Relaxed structures from a DFT study of a regular Ga-O bond near the interface of amorphous HfO2 on amorphous InGa3Zn2O8

They can include metastable forms and reference structures, such as a clean host or a free molecule. Learned potentials proposed many of the starting structures, and made any amorphous part.

A reaction's end (FGa30HHf40In10O160Zn20), relaxed in r2SCAN:
262
Lattice="11 0 0 0 11 0 0 0 25.96" pbc="T T T"
Ga 0.859 4.836 0.183
O 0.621 1.318 0.371
Ga 1.802 9.345 0.542
O 4.506 5.729 0.725
O 4.275 10.978 0.657
O 0.518 8.047 0.815
O 10.259 5.821 0.941
O 3.439 8.446 0.902
Zn 4.761 1.877 0.982
In 9.727 2.428 1.081
O 7.677 9.96 1.313
Zn 7.27 0.845 1.707
O 1.819 5.502 1.668
O 7.165 5.848 1.694
Zn 7.068 7.957 1.771
In 9.773 9.808 1.807
O 1.031 10.355 1.928
Ga 1.389 1.281 2.124
O 6.214 2.604 2.127
Zn 5.703 4.557 2.074
Ga 4.49 9.763 2.087
O 3.146 2.013 2.173
Ga 0.491 6.763 2.263
O 9.018 7.776 2.311
O 0.578 3.025 2.366
In 3.453 6.76 2.442
O 9.333 0.85 2.458
O 8.881 3.708 2.543
Ga 8.88 5.594 2.51
Zn 2.613 3.831 2.676
O 5.221 8.067 2.843
O 5.747 0.049 2.986
O 1.691 7.841 3.153
O 4.224 4.895 3.357
O 3.328 10.143 3.473
Zn 7.551 2.828 3.619
O 10.569 5.785 3.55
Zn 4.023 0.993 3.703
Ga 1.484 9.65 3.721
Ga 0.144 4.054 3.873
O 10.291 9.629 3.962
O 1.16 0.744 4.057
O 8.146 6.048 4.257
In 10.07 0.771 4.495
O 1.88 4.259 4.538
In 9.038 7.946 4.466
Ga 6.716 10.643 4.474
Ga 5.426 7.872 4.696
O 7.08 8.879 4.686
O 7.992 0.982 4.898
O 3.457 6.901 4.861
O 10.217 2.936 5.004
O 6.565 3.54 5.066
Ga 3.439 5.049 5.131
O 3.662 1.932 5.28
Ga 7.186 5.171 5.507
O 1.601 9.326 5.586
O 5.879 6.427 5.702
O 5.864 0.229 6
In 1.883 1.197 6.028
Ga 2.743 8.03 6.111
Zn 5.038 2.889 6.157
O 4.557 8.693 6.322
O 9.698 7.904 6.434
O 10.804 0.298 6.551
Ga 7.457 1.136 6.738
Zn 0.013 9.283 6.709
Ga 10.419 3.371 6.774
O 4.044 4.525 6.797
Ga 4.73 10.37 7.131
O 7.962 5.144 7.199
O 10.564 5.14 7.169
O 1.027 2.632 7.302
Zn 5.64 7.237 7.387
O 3.018 10.988 7.414
O 9.058 2.284 7.53
Ga 9.138 6.551 7.545
O 6.3 2.325 7.564
O 1.978 7.452 7.685
O 8.288 10.744 7.711
Ga 9.904 0.588 8.203
Zn 0.908 5.86 8.228
O 7.384 7.58 8.254
O 5.761 10.263 8.64
In 7.702 3.622 8.658
Ga 4.166 4.691 8.71
O 0.351 9.803 8.688
O 4.469 6.693 8.83
Ga 7.456 9.387 8.777
Ga 2.159 10.339 8.923
Zn 1.72 2.686 9.013
O 3.724 2.91 9.113
O 10.132 6.842 9.144
Zn 5.421 1.698 9.184
O 5.974 4.673 9.434
Ga 2.784 7.41 9.428
O 2.33 5.474 9.564
O 3.417 9.181 9.615
O 1.908 0.811 9.943
O 9.884 1.043 10.021
O 8.899 9.462 10.033
O 7.112 2.193 10.144
In 6.205 6.654 10.133
Ga 10.656 8.656 10.068
O 9.101 4.064 10.267
O 6.485 8.755 10.508
O 1.309 7.818 10.6
Ga 4.91 9.906 10.582
O 4.782 0.728 10.663
Ga 9.604 5.831 10.653
O 1.193 3.163 10.795
Ga 8.289 1.088 10.994
Zn 0.463 0.493 11.129
In 3.284 2.03 11.183
Ga 1.874 4.865 11.405
O 7.823 5.954 11.383
F 9.674 7.634 11.459
Zn 7.399 3.721 11.598
Ga 7.991 9.064 11.646
O 3.562 4.061 11.661
O 0.006 5.333 11.743
O 5.025 6.699 11.867
O 0.159 9.68 11.863
In 10.354 3.178 12.052
H 7.78 6.579 12.168
O 7.68 10.806 12.206
O 4.693 9.503 12.361
O 8.403 2.203 12.505
Ga 4.75 5.063 12.54
Ga 1.178 8.093 12.496
O 0.048 1.331 12.85
O 2.133 6.349 12.824
O 2.891 0.987 12.934
O 6.227 4.104 13.021
O 7.681 7.97 13.077
Zn 5.718 8.085 13.137
O 1.334 3.747 13.395
Zn 10.454 10.45 13.474
Zn 3.545 10.261 13.6
O 10.8 7.522 13.677
O 9.731 4.254 13.83
Hf 0.304 5.555 13.916
O 2.248 8.678 14
Hf 7.451 0.895 14.107
Hf 1.646 1.97 14.124
O 4.298 5.261 14.379
Zn 9.048 7.631 14.503
Hf 3.229 6.963 14.696
O 8.951 10.705 14.686
O 5.775 2.049 14.75
O 5.005 7.953 14.929
Hf 5.716 4.038 15.076
O 0.549 10.761 15.071
O 8.533 2.164 15.344
O 6.187 10.636 15.268
O 1.718 5.71 15.393
O 3.12 2.5 15.513
O 3.345 10.612 15.512
O 7.311 5.09 15.624
O 10.104 5.972 15.671
O 0.505 2.135 15.802
Hf 9.134 4.148 15.815
O 8.021 8.026 16.044
Hf 9.983 0.85 16.106
Hf 4.636 1.002 16.132
Hf 1.631 9.467 16.144
Hf 6.191 8.886 16.422
O 2.79 7.715 16.59
O 0.055 8.131 16.734
O 10.981 4.104 17.048
O 5.416 3.948 17.072
Hf 0.707 6.214 17.094
Hf 1.869 2.996 17.172
O 5.525 7.184 17.542
O 10.088 10.39 17.503
O 5.982 1.2 17.629
O 8.448 4.254 17.731
Hf 9.165 8.491 17.727
Hf 6.846 5.594 17.833
O 9.557 1.83 17.885
O 3.521 1.86 17.896
O 4.948 9.718 17.916
O 7.493 9.655 17.938
O 2.149 10.138 17.882
O 2.206 4.831 18.026
Hf 3.725 8.068 18.441
O 1.075 1.815 18.603
O 8.264 6.839 18.634
Hf 5.291 2.824 18.829
Hf 10.081 3.64 18.896
O 10.771 5.76 18.907
O 1.688 7.509 18.977
Hf 6.421 10.925 19.229
Hf 10.076 0.414 19.262
Hf 2.682 0.505 19.329
O 6.103 4.741 19.465
O 10.154 8.435 19.537
O 3.871 6.444 19.677
O 6.935 2.08 19.808
Hf 1.8 5.619 19.928
O 4.64 0.929 20.002
O 3.266 9.413 20.086
O 8.369 10.803 20.127
O 0.783 10.78 20.177
O 0.739 3.912 20.339
O 8.872 4.527 20.262
O 4.178 3.438 20.437
Hf 9.477 6.5 20.437
O 9.863 2.083 20.463
Hf 0.985 8.767 20.504
O 6.143 9.737 20.938
O 2.368 1.596 21.148
Hf 4.753 5.312 21.199
Hf 7.628 3.257 21.28
O 0.42 6.791 21.262
O 8.056 7.678 21.3
Hf 0.564 2.293 21.53
O 2.671 5.595 21.753
Hf 8.11 9.62 21.808
Hf 4.373 9.038 21.866
O 10.269 9.468 21.929
Hf 4.213 2.003 22.007
O 6.65 4.893 22.002
O 5.301 7.175 22.019
O 2.285 8.437 22.15
O 6.231 2.135 22.499
O 9.155 5.722 22.468
O 4.227 10.955 22.52
O 8.708 2.807 22.934
O 4.244 3.965 22.906
Hf 7.247 6.672 22.942
O 0.48 3.473 23.129
Hf 1.629 6.76 23.078
O 0.427 0.929 23.226
O 7.203 8.701 23.485
O 8.669 10.758 23.488
Hf 10.661 10.147 23.738
Hf 9.657 4.374 23.866
O 3.169 1.707 24.022
O 0.318 8.195 23.961
O 4.274 8.913 24.012
Hf 7.102 2.195 24.398
O 3.097 6.351 24.405
O 0.31 5.783 24.512
O 5.79 5.954 24.46
Hf 3.918 10.851 24.555
O 6.063 0.304 24.682
Hf 1.266 2.168 24.663
O 8.466 6.572 24.73
Hf 4.137 4.472 24.793
O 1.913 10.283 24.943
O 8.029 3.922 25.052
Hf 7.49 9.955 25.144
Hf 4.632 7.445 25.35
O 5.421 2.994 25.4
Hf 10.182 7.348 25.391
O 10.668 3.485 25.519
O 2.326 3.81 25.478
O 9.595 9.409 25.506
Zn 7.194 5.471 25.798
O 8.204 1.269 25.875
O 6.282 8.382 25.956

A reaction's end (FGa30HHf40In10O160Zn20), relaxed in r2SCAN:
262
Lattice="11 0 0 0 11 0 0 0 25.96" pbc="T T T"
O 6.24 8.433 0.014
Ga 0.868 4.844 0.177
O 0.643 1.346 0.4
Ga 1.796 9.381 0.558
O 4.276 0.005 0.661
O 4.507 5.747 0.748
O 10.274 5.846 0.93
O 0.447 8.137 0.858
O 3.423 8.468 0.912
Zn 4.786 1.896 0.997
In 9.758 2.463 1.104
O 7.72 9.978 1.285
Zn 7.306 0.865 1.688
O 1.823 5.538 1.656
O 7.171 5.87 1.7
Zn 7.073 7.989 1.766
In 9.802 9.811 1.806
O 1.067 10.397 1.956
Ga 1.419 1.315 2.143
O 6.233 2.642 2.138
Zn 5.701 4.589 2.079
Ga 4.495 9.789 2.087
O 3.169 2.049 2.182
Ga 0.502 6.798 2.257
O 9.001 7.789 2.342
O 0.6 3.065 2.373
O 9.348 0.871 2.459
Ga 8.88 5.648 2.535
In 3.46 6.782 2.469
O 8.913 3.756 2.561
Zn 2.628 3.862 2.702
O 5.777 0.075 2.948
O 5.224 8.098 2.852
O 1.708 7.877 3.144
O 4.229 4.921 3.383
O 3.359 10.182 3.496
Zn 7.558 2.889 3.623
O 10.582 5.834 3.55
Zn 4.066 1.029 3.711
Ga 1.513 9.682 3.736
Ga 0.142 4.099 3.869
O 10.296 9.663 3.97
O 1.168 0.791 4.068
O 8.166 6.08 4.295
Ga 6.743 10.683 4.443
In 10.075 0.813 4.495
In 9.048 7.982 4.496
O 1.874 4.298 4.559
Ga 5.433 7.921 4.709
O 7.088 8.921 4.693
O 8.002 1.024 4.903
O 3.446 6.924 4.873
O 10.233 2.992 5.022
O 6.603 3.594 5.093
O 3.667 2.042 5.236
Ga 3.439 5.079 5.164
Ga 7.193 5.232 5.552
O 1.597 9.339 5.591
O 5.862 6.468 5.711
O 5.828 0.303 5.917
In 1.883 1.339 5.998
Ga 2.735 8.047 6.124
Zn 5.044 2.957 6.151
O 4.547 8.736 6.326
O 9.723 7.947 6.461
O 10.802 0.374 6.553
Ga 7.406 1.18 6.726
Zn 10.998 9.364 6.69
Ga 10.413 3.465 6.786
O 4.043 4.566 6.843
Ga 4.705 10.441 7.066
O 1.027 2.722 7.307
O 10.493 5.208 7.28
O 7.896 5.258 7.281
O 2.999 0.085 7.361
Zn 5.627 7.276 7.408
O 9.05 2.387 7.54
O 6.272 2.379 7.556
Ga 9.078 6.684 7.638
O 2.005 7.457 7.703
O 8.276 10.828 7.721
Ga 9.876 0.71 8.17
O 7.376 7.735 8.174
Zn 0.884 5.923 8.28
O 5.745 10.498 8.561
In 7.65 3.667 8.66
O 0.376 9.835 8.663
Ga 4.174 4.703 8.774
Ga 7.398 9.501 8.802
O 4.509 6.704 8.879
Ga 2.167 10.388 8.858
Zn 1.759 2.686 9.007
Zn 5.427 1.574 9.17
O 3.743 2.906 9.158
O 10.184 6.939 9.229
Ga 2.812 7.436 9.44
O 3.426 9.225 9.526
O 5.967 4.674 9.576
O 2.338 5.5 9.591
O 1.919 0.809 9.96
O 9.906 1.095 10
O 7.15 2.096 10.044
Ga 10.666 8.709 10.002
O 8.901 9.488 10.076
In 6.275 6.691 10.182
O 8.804 4.244 10.435
O 6.342 8.896 10.424
O 1.321 7.847 10.617
O 1.111 3.198 10.737
Ga 4.794 9.936 10.662
O 4.796 0.75 10.783
Ga 9.494 5.936 10.751
Ga 8.29 0.992 10.965
O 8.137 7.072 11.002
Zn 0.448 0.397 11.088
In 3.268 2.032 11.23
Ga 1.811 4.864 11.387
Zn 7.219 3.508 11.533
Ga 7.874 8.932 11.609
O 3.478 4.055 11.719
O 10.914 5.325 11.739
O 0.015 9.566 11.845
In 10.293 3.119 11.946
O 5.089 6.647 11.898
O 7.569 10.791 12.145
O 4.399 9.347 12.343
O 8.393 2.153 12.45
Ga 1.103 8.017 12.512
Ga 4.726 5.026 12.561
O 10.951 1.233 12.761
O 2.087 6.298 12.843
O 2.759 0.949 12.933
O 6.13 3.938 12.965
Zn 5.643 8.092 13.144
F 8.18 5.783 13.205
O 7.506 8.471 13.322
O 1.186 3.671 13.354
O 10.605 7.378 13.495
Zn 10.355 10.392 13.45
H 8.877 4.758 13.569
Zn 3.399 10.225 13.623
O 9.655 4.096 13.845
Hf 0.276 5.493 13.935
Hf 7.355 0.758 14.068
Hf 1.451 1.872 14.117
O 2.081 8.599 14.076
Zn 8.727 7.347 14.317
O 4.366 5.232 14.424
O 5.659 1.97 14.738
Hf 3.207 6.907 14.715
O 8.908 10.643 14.676
O 4.939 7.928 14.951
Hf 5.819 3.968 15.058
O 0.571 10.874 15.062
O 6.125 10.574 15.267
O 8.366 2.053 15.357
O 1.725 5.615 15.389
O 2.888 2.303 15.538
O 3.307 10.496 15.535
O 0.113 2.334 15.651
O 7.431 4.903 15.688
O 10.178 5.735 15.7
Hf 9.284 3.866 15.994
Hf 9.889 0.784 16.079
Hf 4.591 0.914 16.133
O 7.997 7.812 16.081
Hf 1.553 9.432 16.163
Hf 6.212 8.798 16.392
O 2.732 7.647 16.6
O 0.035 8.02 16.696
O 5.406 3.913 17.043
Hf 0.747 6.141 17.116
Hf 1.844 2.942 17.192
O 0.05 4.037 17.235
O 10.199 10.31 17.447
O 5.533 7.133 17.536
O 5.973 1.168 17.599
Hf 9.171 8.409 17.688
O 8.507 4.206 17.819
Hf 6.894 5.551 17.788
O 7.552 9.65 17.843
O 3.525 1.838 17.912
O 9.528 1.792 17.863
O 4.986 9.671 17.895
O 2.193 10.014 17.902
O 2.272 4.771 18.041
Hf 3.729 8.041 18.422
O 1.062 1.644 18.504
O 8.287 6.792 18.662
Hf 5.303 2.795 18.803
Hf 10.103 3.591 19.015
O 10.803 5.724 18.967
O 1.702 7.46 18.993
Hf 10.131 0.349 19.206
Hf 6.453 10.896 19.181
Hf 2.728 0.427 19.32
O 6.166 4.692 19.447
O 10.168 8.407 19.518
O 3.889 6.414 19.667
O 6.955 2.052 19.786
Hf 1.826 5.572 19.938
O 4.674 0.893 19.98
O 3.309 9.381 20.085
O 8.403 10.761 20.071
O 0.815 10.738 20.19
O 0.812 3.817 20.331
O 9.939 1.993 20.447
O 4.224 3.417 20.443
O 8.933 4.5 20.382
Hf 9.489 6.5 20.468
Hf 0.997 8.726 20.502
O 6.161 9.723 20.89
O 2.41 1.54 21.112
Hf 4.765 5.31 21.193
Hf 7.56 3.265 21.269
O 0.43 6.764 21.288
O 8.059 7.674 21.311
Hf 0.608 2.194 21.54
O 2.692 5.583 21.759
Hf 8.113 9.623 21.779
Hf 4.406 9.034 21.868
O 10.276 9.429 21.923
Hf 4.232 1.991 22.008
O 6.65 4.915 22.012
O 5.298 7.169 22.02
O 2.306 8.428 22.14
O 6.235 2.134 22.505
O 4.28 10.951 22.529
O 9.153 5.78 22.566
O 8.711 2.786 22.881
O 4.256 3.958 22.912
Hf 7.237 6.701 22.977
O 0.526 3.428 23.107
Hf 1.648 6.763 23.084
O 0.451 0.905 23.239
O 7.117 8.75 23.435
O 8.674 10.747 23.462
Hf 10.666 10.127 23.727
Hf 9.715 4.309 23.795
O 3.189 1.702 24.007
O 0.37 8.203 23.985
O 4.253 8.91 24.021
Hf 7.118 2.226 24.406
O 3.099 6.343 24.422
O 0.306 5.778 24.496
O 5.787 5.97 24.48
Hf 3.944 10.849 24.563
O 6.096 0.326 24.709
Hf 1.298 2.151 24.681
Hf 4.152 4.48 24.791
O 8.382 6.801 24.805
O 8.047 4.002 24.963
O 1.929 10.322 24.961
Hf 7.5 9.935 25.116
O 5.446 3.015 25.408
Hf 10.187 7.351 25.383
Hf 4.616 7.454 25.376
O 10.68 3.488 25.502
O 2.338 3.808 25.477
O 9.61 9.438 25.475
Zn 7.238 5.514 25.8
O 8.235 1.36 25.885

A reaction's end (FGa30HHf40In10O160Zn20), relaxed in r2SCAN:
262
Lattice="11 0 0 0 11 0 0 0 25.96" pbc="T T T"
O 6.269 8.408 0.008
Ga 0.863 4.844 0.194
O 0.629 1.339 0.386
Ga 1.812 9.367 0.56
O 4.511 5.741 0.745
O 4.296 10.993 0.669
O 0.491 8.101 0.845
O 10.275 5.838 0.942
O 3.443 8.46 0.923
Zn 4.778 1.892 0.993
In 9.736 2.454 1.093
O 7.697 9.976 1.304
Zn 7.288 0.86 1.714
O 1.831 5.533 1.671
O 7.172 5.869 1.704
Zn 7.073 7.981 1.776
In 9.796 9.824 1.794
O 1.06 10.39 1.939
Ga 1.407 1.312 2.133
O 6.218 2.632 2.147
Zn 5.704 4.583 2.079
Ga 4.512 9.782 2.104
O 3.162 2.045 2.18
Ga 0.502 6.788 2.269
O 9.017 7.79 2.319
O 0.592 3.058 2.364
O 9.34 0.868 2.454
O 8.886 3.738 2.55
Ga 8.88 5.624 2.533
In 3.466 6.788 2.474
Zn 2.633 3.862 2.692
O 5.242 8.088 2.872
O 5.775 0.07 2.997
O 1.697 7.868 3.168
O 4.238 4.921 3.385
O 10.571 5.809 3.549
O 3.348 10.174 3.481
Zn 7.553 2.865 3.63
Zn 4.046 1.021 3.706
Ga 1.501 9.681 3.727
Ga 0.155 4.084 3.872
O 10.313 9.668 3.946
O 1.17 0.78 4.064
O 8.151 6.08 4.294
In 10.079 0.795 4.488
O 1.886 4.304 4.543
In 9.058 7.987 4.458
Ga 6.737 10.68 4.497
Ga 5.467 7.885 4.733
O 7.106 8.915 4.706
O 8.006 1.035 4.902
O 3.476 6.941 4.87
O 10.221 2.957 4.991
O 6.608 3.558 5.12
Ga 3.441 5.091 5.157
O 3.666 1.964 5.278
Ga 7.201 5.203 5.556
O 1.653 9.399 5.599
O 5.861 6.424 5.751
O 5.87 0.303 6.001
In 1.902 1.203 6.034
Ga 2.789 8.088 6.115
Zn 5.028 2.928 6.164
O 9.893 7.884 6.337
O 4.604 8.727 6.348
O 10.803 0.34 6.571
Ga 7.445 1.263 6.729
Zn 0.061 9.34 6.731
Ga 10.436 3.396 6.752
O 4.006 4.533 6.83
O 10.626 5.161 7.106
Ga 4.756 10.412 7.131
O 1.031 2.643 7.294
O 7.98 5.221 7.264
O 3.041 0.014 7.435
Ga 9.274 6.577 7.45
Zn 5.737 7.264 7.461
O 6.286 2.418 7.594
O 9.056 2.406 7.573
O 2.05 7.465 7.68
O 8.283 10.875 7.696
O 7.536 7.832 7.926
Ga 9.881 0.71 8.186
Zn 0.982 5.874 8.174
In 7.638 3.726 8.744
Ga 4.093 4.621 8.745
Ga 7.465 9.495 8.712
O 0.41 9.767 8.695
O 5.78 10.41 8.654
O 4.501 6.696 8.844
Ga 2.189 10.326 8.931
Zn 1.681 2.632 9.022
O 3.676 2.823 9.117
O 10.31 6.857 9.063
Zn 5.427 1.626 9.181
H 7.891 7.086 9.25
Ga 2.805 7.419 9.432
O 5.822 4.562 9.617
O 2.368 5.449 9.561
O 3.46 9.188 9.63
O 1.904 0.78 9.969
O 9.89 1.033 10.024
O 7.906 6.45 10.029
O 8.888 9.417 9.999
O 7.161 2.09 10.097
Ga 10.688 8.639 10.054
In 5.907 6.555 10.406
O 6.405 8.696 10.428
O 8.9 4.115 10.542
Ga 9.623 5.859 10.556
O 1.353 7.803 10.627
Ga 4.929 9.913 10.634
O 4.83 0.739 10.759
O 1.097 3.148 10.765
Ga 8.295 0.956 11.002
Zn 0.452 0.456 11.139
In 3.261 1.977 11.192
Ga 1.809 4.811 11.402
F 9.673 7.574 11.454
Zn 7.187 3.446 11.597
Ga 7.949 8.903 11.567
O 3.499 4.003 11.683
O 10.973 5.336 11.72
O 0.147 9.636 11.869
In 10.251 3.169 12.062
O 4.825 6.684 12.106
O 7.691 10.663 12.186
O 4.715 9.496 12.411
O 8.293 2.076 12.537
Ga 1.162 8.043 12.515
Ga 4.607 4.981 12.669
O 10.934 1.299 12.821
O 2.776 0.917 12.916
O 2.104 6.284 12.86
O 6.231 4.201 12.99
O 7.635 7.882 13.035
Zn 5.744 8.116 13.242
O 1.271 3.696 13.364
Zn 10.419 10.396 13.475
Zn 3.499 10.229 13.602
O 10.77 7.486 13.693
O 9.687 4.223 13.843
Hf 0.277 5.518 13.923
O 2.227 8.631 14.02
Hf 7.413 0.805 14.1
Hf 1.524 1.904 14.11
Zn 8.962 7.535 14.445
O 4.288 5.157 14.511
O 5.722 2.019 14.708
Hf 3.22 6.91 14.719
O 8.94 10.654 14.698
O 4.984 7.9 14.99
Hf 5.824 4.004 15.091
O 0.582 10.828 15.063
O 6.153 10.588 15.274
O 8.437 2.109 15.357
O 1.706 5.651 15.403
O 2.984 2.363 15.515
O 3.358 10.534 15.528
O 0.308 2.251 15.732
O 7.391 5.054 15.652
O 10.123 5.903 15.697
Hf 9.21 4.048 15.861
O 8.014 7.982 16.041
Hf 9.934 0.832 16.103
Hf 4.6 0.975 16.12
Hf 1.614 9.451 16.143
Hf 6.189 8.85 16.451
O 2.756 7.672 16.6
O 0.053 8.103 16.726
O 5.443 3.916 17.059
O 10.999 4.097 17.131
Hf 0.723 6.195 17.109
Hf 1.828 2.975 17.16
O 10.121 10.363 17.485
O 5.956 1.174 17.613
O 5.532 7.153 17.567
Hf 9.174 8.465 17.71
O 8.466 4.225 17.761
Hf 6.875 5.57 17.837
O 9.531 1.81 17.885
O 3.512 1.863 17.899
O 7.513 9.648 17.924
O 4.959 9.682 17.948
O 2.162 10.095 17.882
O 2.227 4.795 18.038
Hf 3.72 8.043 18.448
O 1.056 1.745 18.548
O 8.28 6.822 18.64
Hf 5.283 2.804 18.823
Hf 10.076 3.621 18.942
O 10.783 5.749 18.941
O 1.689 7.485 18.988
Hf 10.086 0.385 19.246
Hf 6.423 10.912 19.221
Hf 2.69 0.479 19.32
O 6.125 4.711 19.47
O 10.159 8.431 19.533
O 3.871 6.422 19.682
O 6.93 2.063 19.799
Hf 1.803 5.591 19.936
O 4.64 0.915 19.994
O 3.265 9.396 20.091
O 8.373 10.79 20.117
O 0.791 10.766 20.181
O 0.759 3.869 20.339
O 8.887 4.521 20.31
O 4.19 3.43 20.447
O 9.885 2.048 20.457
Hf 9.483 6.505 20.455
Hf 0.992 8.752 20.509
O 6.142 9.737 20.932
O 2.375 1.579 21.131
Hf 4.751 5.309 21.21
Hf 7.589 3.263 21.274
O 0.422 6.785 21.279
O 8.051 7.679 21.305
Hf 0.57 2.252 21.538
O 2.671 5.588 21.762
Hf 8.107 9.624 21.804
Hf 4.377 9.039 21.876
O 10.27 9.455 21.931
Hf 4.21 2.001 22.014
O 6.646 4.904 22.015
O 5.293 7.176 22.024
O 2.29 8.436 22.157
O 6.224 2.139 22.501
O 9.153 5.752 22.509
O 4.236 10.957 22.529
O 8.704 2.805 22.909
O 4.244 3.966 22.917
Hf 7.241 6.688 22.961
O 0.492 3.458 23.123
Hf 1.635 6.762 23.088
O 0.438 0.921 23.238
O 7.168 8.725 23.472
O 8.672 10.758 23.482
Hf 10.662 10.142 23.738
Hf 9.681 4.351 23.838
O 3.177 1.711 24.023
O 0.341 8.204 23.979
O 4.269 8.918 24.024
Hf 7.106 2.214 24.401
O 3.099 6.355 24.42
O 0.308 5.785 24.51
O 5.789 5.966 24.476
Hf 3.933 10.857 24.566
O 6.077 0.32 24.688
Hf 1.278 2.17 24.675
Hf 4.143 4.482 24.801
O 8.434 6.675 24.765
O 8.035 3.963 25.015
O 1.931 10.303 24.961
Hf 7.494 9.956 25.139
O 5.433 3.008 25.408
Hf 10.188 7.353 25.397
Hf 4.628 7.454 25.37
O 10.672 3.495 25.516
O 2.33 3.817 25.485
O 9.602 9.428 25.498
Zn 7.216 5.498 25.807
O 8.21 1.315 25.883
